Relaxed crystal structures

Zr5AgSb3 (P63/mcm), relaxed in r2SCAN:
{"group": "P6_3/mcm", "cell": {"a": 8.707, "c": 5.881}, "sites": [["Zr", "4d", "1/3", "2/3", 0], ["Zr", "6g", 0.2789, 0, 0.25], ["Sb", "6g", 0.6201, 0, 0.25], ["Ag", "2b", 0, 0, 0]]}

Zr5PdSb3 (P63/mcm), relaxed in r2SCAN:
{"group": "P6_3/mcm", "cell": {"a": 8.697, "c": 5.822}, "sites": [["Zr", "4d", "1/3", "2/3", 0], ["Zr", "6g", 0.2713, 0, 0.25], ["Sb", "6g", 0.6166, 0, 0.25], ["Pd", "2b", 0, 0, 0]]}

Zr5RhSb3 (P63/mcm), relaxed in PBE:
{"group": "P6_3/mcm", "cell": {"a": 8.707, "c": 5.843}, "sites": [["Zr", "4d", "1/3", "2/3", 0], ["Zr", "6g", 0.2624, 0, 0.25], ["Sb", "6g", 0.6111, 0, 0.25], ["Rh", "2b", 0, 0, 0]]}

Zr5RhSb3 (P63/mcm), relaxed in r2SCAN:
{"group": "P6_3/mcm", "cell": {"a": 8.687, "c": 5.833}, "sites": [["Zr", "4d", "1/3", "2/3", 0], ["Zr", "6g", 0.2611, 0, 0.25], ["Sb", "6g", 0.6107, 0, 0.25], ["Rh", "2b", 0, 0, 0]]}

Hf2Zr3CSb3 (P63/mcm), relaxed in r2SCAN:
{"group": "P6_3/mcm", "cell": {"a": 8.363, "c": 5.834}, "sites": [["Hf", "4d", "1/3", "2/3", 0], ["Zr", "6g", 0.2216, 0, 0.25], ["Sb", "6g", 0.5947, 0, 0.25], ["C", "2b", 0, 0, 0]]}

Sc2Zr3AgSb3 (P63/mcm), relaxed in PBE:
{"group": "P6_3/mcm", "cell": {"a": 8.731, "c": 5.929}, "sites": [["Sc", "4d", "1/3", "2/3", 0], ["Zr", "6g", 0.2772, 0, 0.25], ["Sb", "6g", 0.6179, 0, 0.25], ["Ag", "2b", 0, 0, 0]]}

LiZr5Sb3 (P63/mcm), relaxed in PBE:
{"group": "P6_3/mcm", "cell": {"a": 8.641, "c": 5.871}, "sites": [["Zr", "4d", "1/3", "2/3", 0], ["Zr", "6g", 0.2776, 0, 0.25], ["Sb", "6g", 0.6235, 0, 0.25], ["Li", "2b", 0, 0, 0]]}

Zr5ZnSn3 (P63/mcm), relaxed in PBE:
{"group": "P6_3/mcm", "cell": {"a": 8.7, "c": 5.901}, "sites": [["Zr", "4d", "1/3", "2/3", 0], ["Zr", "6g", 0.2683, 0, 0.25], ["Sn", "6g", 0.6159, 0, 0.25], ["Zn", "2b", 0, 0, 0]]}

Zr5IrSb3 (P63/mcm), relaxed in r2SCAN:
{"group": "P6_3/mcm", "cell": {"a": 8.72, "c": 5.84}, "sites": [["Zr", "4d", "1/3", "2/3", 0], ["Zr", "6g", 0.2594, 0, 0.25], ["Sb", "6g", 0.6079, 0, 0.25], ["Ir", "2b", 0, 0, 0]]}

Zr5RuSb3 (P63/mcm), relaxed in PBE:
{"group": "P6_3/mcm", "cell": {"a": 8.708, "c": 5.879}, "sites": [["Zr", "4d", "1/3", "2/3", 0], ["Zr", "6g", 0.256, 0, 0.25], ["Sb", "6g", 0.6062, 0, 0.25], ["Ru", "2b", 0, 0, 0]]}

Hf2Zr3RhSb3 (P63/mcm), relaxed in r2SCAN:
{"group": "P6_3/mcm", "cell": {"a": 8.66, "c": 5.795}, "sites": [["Hf", "4d", "1/3", "2/3", 0], ["Zr", "6g", 0.2625, 0, 0.25], ["Sb", "6g", 0.6105, 0, 0.25], ["Rh", "2b", 0, 0, 0]]}

Sc2Zr3CSb3 (P63/mcm), relaxed in r2SCAN:
{"group": "P6_3/mcm", "cell": {"a": 8.389, "c": 5.867}, "sites": [["Sc", "4d", "1/3", "2/3", 0], ["Zr", "6g", 0.2196, 0, 0.25], ["Sb", "6g", 0.5947, 0, 0.25], ["C", "2b", 0, 0, 0]]}

Zr5RuSb3 (P63/mcm), relaxed in r2SCAN:
{"group": "P6_3/mcm", "cell": {"a": 8.688, "c": 5.872}, "sites": [["Zr", "4d", "1/3", "2/3", 0], ["Zr", "6g", 0.2546, 0, 0.25], ["Sb", "6g", 0.6057, 0, 0.25], ["Ru", "2b", 0, 0, 0]]}

Zr5OsSb3 (P63/mcm), relaxed in r2SCAN:
{"group": "P6_3/mcm", "cell": {"a": 8.724, "c": 5.871}, "sites": [["Zr", "4d", "1/3", "2/3", 0], ["Zr", "6g", 0.255, 0, 0.25], ["Sb", "6g", 0.6042, 0, 0.25], ["Os", "2b", 0, 0, 0]]}
